Relaxed structures: F-43m CdSe(110) on Ia-3 Gd2O3(110)

6 cells of CdSe(110) on 2 of Gd2O3(110), with [1-1-1] along [001]; the film is strained by +1.2% and +1.2% in the plane and −1.2% along its normal. The learned potential PET-MAD placed the film on the substrate, for up to three pairs of terminations. DFT then relaxed up to 6 Å on each side of the interface, with the rest of the substrate held and the rest of the film rigid, and the same atoms of each slab alone.

The interface (66 Cd, 80 Gd, 120 O and 66 Se atoms), relaxed in r2SCAN+rVV10:
332
Lattice="6.1873 8.7502 0 -12.3746 8.7502 0 0 0 56" pbc="T T F"
O 0.876 4.303 7.573
O -8.52 11.083 7.639
O 0.761 11.083 7.639
O -2.218 13.053 7.573
O -2.565 5.975 7.804
Gd -8.03 8.959 7.772
Gd 1.25 8.959 7.772
O -5.659 14.725 7.804
Gd 1.564 2.264 7.947
O -6.801 7.079 7.853
O 2.48 7.079 7.853
Gd -1.53 11.014 7.947
Gd -4.621 6.597 7.962
Gd 4.66 6.597 7.962
O -0.645 2.017 8.145
Gd -1.237 4.229 8.109
O -3.738 10.767 8.145
Gd -4.33 12.979 8.109
O -10.089 8.773 8.174
O -0.808 8.773 8.174
Gd -7.53 5.41 9.267
Gd 1.751 5.41 9.267
O -5.194 5.288 9.544
O -3.969 7.934 9.48
O 5.312 7.934 9.48
O -8.288 14.038 9.544
Gd -1.749 7.345 9.557
O -7.052 9.601 9.555
O 2.229 9.601 9.555
Gd -7.906 11.785 9.648
Gd 1.375 11.785 9.648
Gd -4.843 16.096 9.557
O 2.132 3.162 9.848
O -2.598 3.417 9.778
O -0.466 5.474 9.792
O -0.961 11.912 9.848
O -5.691 12.168 9.778
O -3.559 14.224 9.792
Gd -1.718 1.28 9.879
Gd -4.812 10.03 9.879
O -10.02 8.64 11.191
O -0.739 8.64 11.191
O -7.184 6.539 11.271
O 2.097 6.539 11.271
Gd -4.848 6.729 11.317
Gd 4.433 6.729 11.317
O -0.471 2.337 11.449
O -3.565 11.087 11.449
Gd -1.538 4.38 11.53
Gd -7.742 8.751 11.542
Gd 1.539 8.751 11.542
Gd -4.632 13.13 11.53
O -2.618 6.421 11.59
O -5.712 15.171 11.59
O -5.444 8.827 11.848
O 3.837 8.827 11.848
Gd -10.624 10.786 11.756
Gd -1.343 10.786 11.756
O -8.28 10.966 11.765
O 1.001 10.966 11.765
Gd -10.634 7.519 13.13
Gd -1.353 7.519 13.13
O -2.605 3.268 13.202
O -5.177 5.64 13.215
O -5.699 12.018 13.202
O -8.271 14.39 13.215
O -0.489 5.318 13.296
O -3.582 14.069 13.296
Gd -1.353 1.368 13.368
O 2.083 3.5 13.44
Gd -7.54 5.743 13.368
Gd 1.741 5.743 13.368
Gd -4.447 10.118 13.368
O -1.01 12.25 13.44
O -8.425 7.937 13.521
O 0.856 7.937 13.521
O -11.519 9.571 13.534
O -2.238 9.571 13.534
Gd -4.835 3.418 13.605
Gd -7.928 12.169 13.605
O -5.331 8.743 14.943
O 3.95 8.743 14.943
Gd -1.741 4.512 15.025
O -2.355 6.801 15.037
Gd -4.835 13.262 15.025
O -5.448 15.552 15.037
O -8.542 10.623 15.168
O 0.739 10.623 15.168
Gd 1.547 2.188 15.262
Gd -4.641 6.563 15.262
Gd 4.641 6.563 15.262
Gd -1.547 10.938 15.262
O -0.739 2.502 15.357
O -3.833 11.252 15.357
O -6.926 6.324 15.487
O 2.355 6.324 15.487
Gd -7.54 8.613 15.5
Gd 1.741 8.613 15.5
O -3.95 4.383 15.582
O -7.043 13.133 15.582
Gd -1.353 0.957 16.919
Gd -4.447 9.707 16.919
O 2.238 3.554 16.991
O -0.856 5.189 17.004
O -0.856 12.304 16.991
O -3.95 13.939 17.004
O -11.365 9.626 17.085
O -2.084 9.626 17.085
Gd -1.741 7.382 17.157
O -8.792 7.807 17.229
O 0.489 7.807 17.229
Gd -7.928 11.757 17.157
Gd 1.353 11.757 17.157
Gd -4.835 16.132 17.157
O -4.104 7.485 17.31
O 5.177 7.485 17.31
O -6.676 9.857 17.323
O 2.605 9.857 17.323
Gd -7.928 5.606 17.394
Gd 1.353 5.606 17.394
O -3.833 4.3 18.732
O -6.926 13.05 18.732
O -1.01 2.14 18.826
Gd 1.353 2.325 18.814
O -4.104 10.891 18.826
Gd -1.741 11.075 18.814
O -6.676 6.7 18.957
O 2.605 6.7 18.957
Gd -1.547 4.375 19.051
Gd -7.734 8.75 19.051
Gd 1.547 8.75 19.051
O -8.792 10.8 19.146
O 0.489 10.8 19.146
Gd -4.641 13.125 19.051
Gd -4.447 6.426 19.289
O -2.084 6.61 19.276
Gd -7.54 15.176 19.289
O -5.177 15.36 19.276
O 0.739 4.45 19.371
O -2.355 13.201 19.371
Gd -4.415 3.138 20.707
O -8.797 7.615 20.744
Gd -7.538 11.925 20.71
O 0.468 7.631 20.769
O -6.658 9.701 20.82
O -11.353 9.973 20.782
O -2.119 10.03 20.803
Gd -1.348 1.377 20.931
Gd -7.544 5.722 20.927
Gd 1.77 5.737 20.94
O 2.619 9.686 20.867
O -4.117 7.884 21.034
O 5.212 7.885 20.981
Gd -4.462 10.154 20.977
O -2.196 3.607 21.09
O -5.326 5.178 21.106
Gd -1.762 7.825 21.148
O -8.419 13.979 21.05
O -5.31 12.341 21.185
Gd -4.835 16.517 21.164
Gd -7.88 8.841 22.541
O -8.582 11.088 22.524
O 0.676 11.149 22.531
O 1.015 4.313 22.576
Gd 1.34 8.868 22.593
O -2.315 13.145 22.56
O -2.36 6.33 22.765
Gd -10.827 10.873 22.832
O -5.42 15.006 22.829
Gd -4.664 6.532 22.855
Gd 4.617 6.64 22.869
O -6.917 6.825 22.875
O 2.348 6.868 22.935
Gd -1.569 10.964 22.889
O -0.723 2.017 23.018
Gd -1.299 4.324 23.089
O -10.085 8.711 23.192
O -0.894 8.775 23.207
O -3.877 10.701 23.183
Gd -4.489 12.988 23.281
O -8.244 13.666 24.073
O -6.783 9.684 24.241
O -2.719 3.425 24.417
Gd 1.856 5.244 24.426
O 5.415 8.133 24.416
O 2.316 9.613 24.406
Gd -1.341 14.031 24.427
Gd -1.734 7.394 24.617
O -4.004 7.838 24.619
Gd -7.953 11.616 24.582
Gd 1.314 11.734 24.614
Gd -4.89 16.175 24.62
O -5.225 5.238 24.69
O -0.3 5.785 24.715
Gd -1.841 1.345 24.77
O -0.969 11.905 24.777
O -10.222 11.578 24.929
Gd -4.832 9.927 24.972
O -3.494 14.358 24.962
O -5.682 12.099 25.126
Cd -4.807 6.617 26.367
Se -7.261 7.644 26.758
Se -0.797 3.179 27.032
Cd -6.282 13.081 26.994
Cd 1.796 2.761 27.119
Se 3.406 4.87 27.138
Se -2.697 9.045 27.09
Cd -2.983 14.571 27.211
Se 1.517 10.709 27.377
Se -5.394 15.462 27.413
Cd -0.252 8.946 27.809
Cd 3.933 10.214 28.232
Se -3.985 5.726 28.864
Cd -1.486 4.845 29.009
Cd -7.45 8.989 29.019
Se -5.947 11.248 28.977
Se -1.988 12.867 29.023
Cd -3.372 10.586 29.135
Se -9.985 9.925 29.176
Cd 0.619 12.401 29.186
Cd 2.807 6.086 29.309
Se 0.251 6.856 29.263
Se 4.313 8.252 29.738
Cd -5.425 16.684 29.689
Se -0.895 3.384 31.236
Cd -4.434 6.962 31.233
Cd -6.48 12.659 31.181
Cd 1.685 2.605 31.301
Se -7.004 7.676 31.288
Cd -0.349 8.432 31.348
Se -2.903 9.143 31.317
Se 1.084 10.703 31.263
Cd -2.342 14.243 31.275
Se -9.031 13.409 31.441
Se -4.924 14.835 31.46
Cd 3.629 10.084 31.556
Cd -1.378 4.793 33.453
Se -3.947 5.496 33.452
Cd 2.747 6.252 33.453
Se 0.178 6.954 33.452
Se 4.303 8.412 33.452
Cd -7.566 9.168 33.453
Se -10.134 9.871 33.452
Cd -3.441 10.627 33.453
Se -6.009 11.329 33.452
Cd 0.684 12.085 33.453
Se -1.885 12.787 33.452
Cd -5.503 16.46 33.453
Cd 1.716 2.606 35.588
Se -0.853 3.308 35.588
Se 3.272 4.766 35.588
Cd -4.472 6.981 35.588
Se -7.041 7.683 35.588
Cd -0.347 8.439 35.588
Se -2.916 9.141 35.588
Cd 3.778 9.898 35.588
Se 1.209 10.6 35.588
Cd -6.534 12.814 35.588
Cd -2.409 14.273 35.588
Se -4.978 14.975 35.588
Cd -1.378 4.793 37.724
Se -3.947 5.496 37.723
Cd 2.747 6.252 37.724
Se 0.178 6.954 37.723
Se 4.303 8.412 37.723
Cd -7.566 9.168 37.724
Se -10.134 9.871 37.723
Cd -3.441 10.627 37.724
Se -6.009 11.329 37.723
Cd 0.684 12.085 37.724
Se -1.885 12.787 37.723
Cd -5.503 16.46 37.724
Cd 1.716 2.606 39.859
Se -0.853 3.308 39.859
Se 3.272 4.766 39.859
Cd -4.472 6.981 39.859
Se -7.041 7.683 39.859
Cd -0.347 8.439 39.859
Se -2.916 9.141 39.859
Cd 3.778 9.898 39.859
Se 1.209 10.6 39.859
Cd -6.534 12.814 39.859
Cd -2.409 14.273 39.859
Se -4.978 14.975 39.859
Cd -1.378 4.793 41.994
Se -3.947 5.496 41.994
Cd 2.747 6.252 41.994
Se 0.178 6.954 41.994
Se 4.303 8.412 41.994
Cd -7.566 9.168 41.994
Se -10.134 9.871 41.994
Cd -3.441 10.627 41.994
Se -6.009 11.329 41.994
Cd 0.684 12.085 41.994
Se -1.885 12.787 41.994
Cd -5.503 16.46 41.994
Cd 1.713 2.647 44.076
Cd -4.474 7.022 44.076
Cd -0.349 8.48 44.076
Cd 3.776 9.939 44.076
Cd -6.537 12.855 44.076
Cd -2.412 14.314 44.076
Se -0.855 3.35 44.156
Se 3.27 4.808 44.156
Se -7.043 7.725 44.156
Se -2.918 9.183 44.156
Se 1.207 10.642 44.156
Se -4.98 15.017 44.156
Se -3.932 5.519 46.212
Se 0.192 6.978 46.212
Se 4.317 8.436 46.212
Se -10.12 9.894 46.212
Se -5.995 11.353 46.212
Se -1.87 12.811 46.212
Cd -1.365 4.821 46.366
Cd 2.76 6.279 46.366
Cd -7.552 9.196 46.366
Cd -3.428 10.654 46.366
Cd 0.697 12.113 46.366
Cd -5.49 16.488 46.366
Cd 1.579 3.064 47.836
Cd -4.609 7.439 47.836
Cd -0.484 8.897 47.836
Cd 3.641 10.356 47.836
Cd -6.671 13.273 47.836
Cd -2.546 14.731 47.836
Se -0.883 3.461 48.552
Se 3.242 4.92 48.552
Se -7.071 7.836 48.552
Se -2.946 9.295 48.552
Se 1.179 10.753 48.552
Se -5.008 15.128 48.552

The strained slab of F-43m CdSe(110) alone (66 Cd and 66 Se atoms), relaxed in r2SCAN+rVV10:
132
Lattice="6.1873 8.7502 0 -12.3746 8.7502 0 0 0 35.84" pbc="T T F"
Se -0.899 3.435 7.094
Se 3.226 4.894 7.093
Se -7.085 7.808 7.093
Se -2.963 9.268 7.092
Se 1.163 10.726 7.093
Se -5.025 15.102 7.093
Cd 1.559 3.041 7.808
Cd -4.627 7.415 7.807
Cd -0.504 8.874 7.807
Cd 3.621 10.333 7.808
Cd -6.691 13.249 7.808
Cd -2.567 14.707 7.807
Cd -1.379 4.801 9.28
Cd 2.746 6.259 9.28
Cd -7.566 9.176 9.278
Cd -3.441 10.634 9.278
Cd 0.683 12.093 9.279
Cd -5.504 16.468 9.279
Se -3.948 5.499 9.43
Se 0.178 6.958 9.43
Se 4.302 8.416 9.43
Se -10.136 9.875 9.43
Se -6.01 11.332 9.429
Se -1.885 12.791 9.429
Se -0.858 3.33 11.482
Se 3.268 4.79 11.482
Se -7.046 7.706 11.481
Se -2.921 9.165 11.481
Se 1.204 10.623 11.481
Se -4.984 14.997 11.482
Cd 1.713 2.627 11.569
Cd -4.476 7.002 11.569
Cd -0.35 8.461 11.569
Cd 3.774 9.919 11.569
Cd -6.537 12.835 11.568
Cd -2.413 14.294 11.569
Cd -1.369 4.775 13.649
Se -3.938 5.477 13.649
Cd 2.756 6.233 13.649
Se 0.187 6.936 13.649
Se 4.312 8.394 13.649
Cd -7.556 9.15 13.649
Se -10.125 9.852 13.649
Cd -3.431 10.608 13.649
Se -6 11.311 13.649
Cd 0.694 12.067 13.649
Se -1.875 12.769 13.649
Cd -5.494 16.442 13.649
Cd 1.725 2.587 15.784
Se -0.844 3.29 15.784
Se 3.281 4.748 15.784
Cd -4.462 6.962 15.784
Se -7.031 7.665 15.784
Cd -0.338 8.421 15.784
Se -2.906 9.123 15.784
Cd 3.787 9.879 15.784
Se 1.219 10.581 15.784
Cd -6.525 12.796 15.784
Cd -2.4 14.254 15.784
Se -4.969 14.957 15.784
Cd -1.369 4.775 17.92
Se -3.938 5.477 17.919
Cd 2.756 6.233 17.92
Se 0.187 6.936 17.919
Se 4.312 8.394 17.919
Cd -7.556 9.15 17.92
Se -10.125 9.852 17.919
Cd -3.431 10.608 17.92
Se -6 11.311 17.919
Cd 0.694 12.067 17.92
Se -1.875 12.769 17.919
Cd -5.494 16.442 17.92
Cd 1.725 2.587 20.055
Se -0.844 3.29 20.055
Se 3.281 4.748 20.055
Cd -4.462 6.962 20.055
Se -7.031 7.665 20.055
Cd -0.338 8.421 20.055
Se -2.906 9.123 20.055
Cd 3.787 9.879 20.055
Se 1.219 10.581 20.055
Cd -6.525 12.796 20.055
Cd -2.4 14.254 20.055
Se -4.969 14.957 20.055
Cd -1.369 4.775 22.191
Se -3.938 5.477 22.19
Cd 2.756 6.233 22.191
Se 0.187 6.936 22.19
Se 4.312 8.394 22.19
Cd -7.556 9.15 22.191
Se -10.125 9.852 22.19
Cd -3.431 10.608 22.191
Se -6 11.311 22.19
Cd 0.694 12.067 22.191
Se -1.875 12.769 22.19
Cd -5.494 16.442 22.191
Cd 1.723 2.628 24.272
Cd -4.465 7.003 24.272
Cd -0.34 8.462 24.272
Cd 3.785 9.92 24.272
Cd -6.527 12.837 24.272
Cd -2.402 14.295 24.272
Se -0.846 3.331 24.352
Se 3.279 4.79 24.352
Se -7.033 7.706 24.352
Se -2.908 9.165 24.352
Se 1.217 10.623 24.352
Se -4.971 14.998 24.352
Se -3.923 5.501 26.408
Se 0.202 6.959 26.408
Se 4.327 8.417 26.408
Se -10.11 9.876 26.408
Se -5.985 11.334 26.408
Se -1.861 12.792 26.408
Cd -1.356 4.802 26.562
Cd 2.769 6.261 26.562
Cd -7.543 9.177 26.562
Cd -3.418 10.636 26.562
Cd 0.707 12.094 26.562
Cd -5.481 16.469 26.562
Cd 1.588 3.045 28.032
Cd -4.599 7.42 28.032
Cd -0.475 8.879 28.032
Cd 3.65 10.337 28.032
Cd -6.662 13.254 28.032
Cd -2.537 14.712 28.032
Se -0.874 3.443 28.748
Se 3.251 4.901 28.748
Se -7.061 7.818 28.748
Se -2.936 9.276 28.748
Se 1.189 10.735 28.748
Se -4.999 15.11 28.748

The interface (66 Cd, 80 Gd, 120 O and 66 Se atoms), relaxed in r2SCAN+rVV10:
332
Lattice="6.1873 8.7502 0 -12.3746 8.7502 0 0 0 53.76" pbc="T T F"
Gd 1.771 5.185 6.633
O -3.78 8.121 6.601
O 5.501 8.121 6.601
O -7.148 9.618 6.561
O 2.133 9.618 6.561
Gd -1.323 13.935 6.633
O -5.309 5.198 6.679
O -8.402 13.948 6.679
O -0.416 5.6 6.791
Gd -1.784 7.336 6.832
Gd -7.927 11.725 6.828
Gd 1.354 11.725 6.828
O -3.51 14.35 6.791
Gd -4.878 16.086 6.832
O 2.098 3.131 6.905
O -0.996 11.882 6.905
O -2.712 3.303 6.967
Gd -4.987 9.948 6.984
Gd 4.294 9.948 6.984
O -5.806 12.053 6.967
Gd -4.83 6.703 8.18
Gd 4.451 6.703 8.18
O -10.045 8.646 8.16
O -0.764 8.646 8.16
O -7.197 6.516 8.302
O 2.084 6.516 8.302
Gd -1.507 4.33 8.417
Gd -4.601 13.081 8.417
O -0.491 2.303 8.453
Gd -7.763 8.736 8.481
Gd 1.518 8.736 8.481
O -3.585 11.053 8.453
O -2.595 6.398 8.588
O -5.688 15.149 8.588
O -5.512 8.861 8.826
O 3.769 8.861 8.826
Gd -10.669 10.774 8.761
Gd -1.388 10.774 8.761
O -8.318 10.929 8.828
O 0.962 10.929 8.828
O -2.601 3.291 10.225
O -5.173 5.671 10.202
Gd -1.333 7.495 10.183
O -5.694 12.041 10.225
O -8.266 14.421 10.202
Gd -4.427 16.245 10.183
O -0.475 5.331 10.313
O -3.569 14.081 10.313
Gd -1.362 1.392 10.39
Gd -7.538 5.739 10.399
Gd 1.743 5.739 10.399
Gd -4.455 10.142 10.39
O 2.074 3.515 10.461
O -8.447 7.917 10.546
O 0.834 7.917 10.546
O -1.02 12.266 10.461
Gd -4.825 3.442 10.62
O -11.51 9.545 10.562
O -2.229 9.545 10.562
Gd -7.919 12.193 10.62
O -5.331 8.743 11.91
O 3.95 8.743 11.91
Gd -1.741 4.512 11.992
O -2.355 6.801 12.004
Gd -4.835 13.262 11.992
O -5.448 15.552 12.004
O -8.542 10.623 12.135
O 0.739 10.623 12.135
Gd 1.547 2.188 12.229
Gd -4.641 6.563 12.229
Gd 4.641 6.563 12.229
Gd -1.547 10.938 12.229
O -0.739 2.502 12.324
O -3.833 11.252 12.324
O -3.95 4.383 12.549
O -6.926 6.324 12.454
O 2.355 6.324 12.454
Gd -7.54 8.613 12.467
Gd 1.741 8.613 12.467
O -7.043 13.133 12.549
Gd -1.353 0.957 13.886
Gd -4.447 9.707 13.886
O 2.238 3.554 13.958
O -0.856 5.189 13.971
O -0.856 12.304 13.958
O -3.95 13.939 13.971
Gd -1.741 7.382 14.124
O -11.365 9.626 14.052
O -2.084 9.626 14.052
Gd -7.928 11.757 14.124
Gd 1.353 11.757 14.124
Gd -4.835 16.132 14.124
O -8.792 7.807 14.196
O 0.489 7.807 14.196
O -4.104 7.485 14.277
O 5.177 7.485 14.277
O -6.676 9.857 14.29
O 2.605 9.857 14.29
Gd -7.928 5.606 14.361
Gd 1.353 5.606 14.361
O -3.833 4.3 15.699
O -6.926 13.05 15.699
O -1.01 2.14 15.793
Gd 1.353 2.325 15.781
O -4.104 10.891 15.793
Gd -1.741 11.075 15.781
O -6.676 6.7 15.924
O 2.605 6.7 15.924
Gd -1.547 4.375 16.018
Gd -7.734 8.75 16.018
Gd 1.547 8.75 16.018
Gd -4.641 13.125 16.018
O -8.792 10.8 16.113
O 0.489 10.8 16.113
O -2.084 6.61 16.243
O -5.177 15.36 16.243
O 0.739 4.45 16.338
Gd -4.447 6.426 16.256
O -2.355 13.201 16.338
Gd -7.54 15.176 16.256
Gd -4.447 3.144 17.675
O -8.792 7.643 17.747
O 0.489 7.643 17.747
Gd -7.54 11.894 17.675
O -6.676 9.694 17.841
O 2.605 9.693 17.841
O -11.364 10.015 17.76
O -2.083 10.015 17.76
Gd -1.353 1.368 17.913
Gd -7.54 5.743 17.913
Gd 1.741 5.743 17.913
Gd -4.447 10.118 17.913
O -4.104 7.875 17.985
O 5.177 7.875 17.985
O -2.238 3.562 18.066
O -5.331 5.196 18.079
O -5.331 12.312 18.066
O -8.425 13.946 18.079
Gd -11.022 7.794 18.151
Gd -1.741 7.794 18.151
O 0.85 4.361 19.477
Gd -7.969 8.881 19.546
O -2.219 13.127 19.53
Gd 1.353 8.899 19.585
O -8.552 11.179 19.591
O 0.732 11.196 19.605
O -2.369 6.259 19.739
O -5.449 14.983 19.719
Gd -4.64 6.547 19.816
Gd 4.63 6.551 19.777
Gd -10.831 10.912 19.816
Gd -1.534 10.922 19.835
O -6.936 6.875 19.935
O 2.359 6.89 19.861
O -0.735 1.97 20.034
Gd -1.336 4.256 20.011
O -3.835 10.688 20.014
Gd -4.431 12.984 20.009
O -10.171 8.728 20.052
O -0.865 8.747 20.131
Gd -7.525 5.327 21.528
Gd 1.765 5.367 21.458
O 5.264 7.933 21.516
O -7.085 9.556 21.516
O -3.99 7.871 21.624
O 2.264 9.626 21.553
O -8.288 13.986 21.571
O -5.207 5.292 21.694
Gd -7.941 11.772 21.72
O -5.693 12.163 21.741
Gd -4.906 16.116 21.728
O -2.558 3.464 21.825
Gd -1.729 7.406 21.805
Gd 1.336 11.775 21.783
O 2.074 3.104 21.902
O -0.492 5.476 21.869
Gd -4.865 9.952 21.882
O -1.044 11.856 21.909
O -3.574 14.232 21.897
Gd -1.729 1.263 21.972
O -10.017 8.912 22.845
O 2.12 6.712 23.116
O -0.755 8.788 23.224
Gd 4.38 6.796 23.255
O -3.58 11.011 23.342
Gd -4.812 6.738 23.389
Gd -7.823 8.726 23.434
Gd -4.65 13.168 23.437
Gd -1.501 4.383 23.468
O -5.885 14.921 23.494
O -7.209 6.474 23.561
Gd 1.532 8.787 23.571
O -0.463 2.368 23.682
O -2.642 6.301 23.669
O 3.899 8.902 23.81
Gd -10.602 10.749 23.758
O -8.194 10.941 23.833
O 0.874 10.969 23.754
O -5.59 8.826 23.854
Gd -1.292 10.76 23.857
Cd -4.46 10.119 25.187
Cd -1.85 1.53 25.508
Se -3.405 3.854 25.703
Cd -8.055 6.242 25.665
Se 2.435 4.184 25.788
Se -3.206 12.732 25.95
Cd -2.416 6.238 26.029
Se -9.449 8.554 26.01
Cd -8.201 10.971 26.088
Se 2.436 8.501 26.359
Se -2.841 8.697 26.508
Cd 3.58 6.3 26.77
Se -0.417 1.71 27.806
Se -6.407 6.13 27.787
Se -0.508 10.712 27.782
Cd -4.906 3.811 27.918
Se -0.477 6.15 27.943
Se -6.342 10.637 27.863
Cd 0.967 3.942 28.015
Cd -11.166 8.391 28.012
Cd -4.835 12.852 28.014
Se -6.505 14.926 27.985
Cd -4.94 8.277 28.065
Cd 0.734 8.504 28.314
Cd -1.932 1.722 30.031
Se 2.722 3.932 30.031
Cd -7.983 6.173 29.964
Cd -8.066 10.534 30.028
Cd -1.863 10.592 30
Se -3.428 3.925 30.103
Cd -1.981 6.136 30.109
Cd 4.235 6.127 30.14
Se -9.563 8.335 30.112
Se 2.72 8.304 30.134
Se -3.397 8.387 30.205
Se -3.374 12.79 30.171
Se -0.36 1.772 32.215
Cd -5.029 3.959 32.215
Cd 1.159 3.959 32.215
Se -6.547 6.147 32.215
Se -0.36 6.147 32.215
Cd -11.216 8.334 32.215
Cd -5.029 8.334 32.215
Cd 1.159 8.334 32.215
Se -6.547 10.522 32.215
Se -0.36 10.522 32.215
Cd -5.029 12.709 32.215
Se -6.547 14.897 32.215
Cd -1.935 1.772 34.35
Se -3.453 3.959 34.35
Se 2.734 3.959 34.35
Cd -8.122 6.147 34.35
Cd -1.935 6.147 34.35
Cd 4.253 6.147 34.35
Se -9.64 8.334 34.35
Se -3.453 8.335 34.35
Se 2.734 8.335 34.35
Cd -8.122 10.522 34.35
Cd -1.935 10.522 34.35
Se -3.453 12.71 34.35
Se -0.36 1.772 36.485
Cd -5.029 3.959 36.486
Cd 1.159 3.959 36.486
Se -6.547 6.147 36.485
Se -0.36 6.147 36.485
Cd -11.216 8.334 36.486
Cd -5.029 8.334 36.486
Cd 1.159 8.334 36.486
Se -6.547 10.522 36.485
Se -0.36 10.522 36.485
Cd -5.029 12.709 36.486
Se -6.547 14.897 36.485
Cd -1.935 1.772 38.621
Se -3.453 3.959 38.621
Se 2.734 3.959 38.621
Cd -8.122 6.147 38.621
Cd -1.935 6.147 38.621
Cd 4.253 6.147 38.621
Se -9.64 8.334 38.621
Se -3.453 8.335 38.621
Se 2.734 8.335 38.621
Cd -8.122 10.522 38.621
Cd -1.935 10.522 38.621
Se -3.453 12.71 38.621
Se -0.36 1.772 40.756
Cd -5.029 3.959 40.757
Cd 1.159 3.959 40.757
Se -6.547 6.147 40.756
Se -0.36 6.147 40.756
Cd -11.216 8.334 40.757
Cd -5.029 8.334 40.757
Cd 1.159 8.334 40.757
Se -6.547 10.522 40.756
Se -0.36 10.522 40.756
Cd -5.029 12.709 40.757
Se -6.547 14.897 40.756
Cd -1.974 1.76 42.838
Cd -8.162 6.135 42.838
Cd -1.974 6.135 42.838
Cd 4.213 6.135 42.838
Cd -8.162 10.51 42.838
Cd -1.974 10.51 42.838
Se -3.493 3.947 42.919
Se 2.694 3.947 42.919
Se -9.681 8.322 42.919
Se -3.493 8.322 42.919
Se 2.694 8.322 42.919
Se -3.493 12.697 42.919
Se -0.377 1.75 44.974
Se -6.564 6.125 44.974
Se -0.377 6.125 44.974
Se -6.564 10.5 44.974
Se -0.377 10.5 44.974
Se -6.564 14.876 44.974
Cd -5.05 3.938 45.128
Cd 1.137 3.938 45.128
Cd -11.237 8.313 45.128
Cd -5.05 8.313 45.128
Cd 1.137 8.313 45.128
Cd -5.05 12.688 45.128
Cd -2.413 1.748 46.598
Cd -8.6 6.123 46.598
Cd -2.413 6.123 46.598
Cd 3.775 6.123 46.598
Cd -8.6 10.498 46.598
Cd -2.413 10.498 46.598
Se -3.608 3.937 47.314
Se 2.58 3.937 47.314
Se -9.795 8.312 47.314
Se -3.608 8.312 47.314
Se 2.58 8.312 47.314
Se -3.608 12.687 47.314
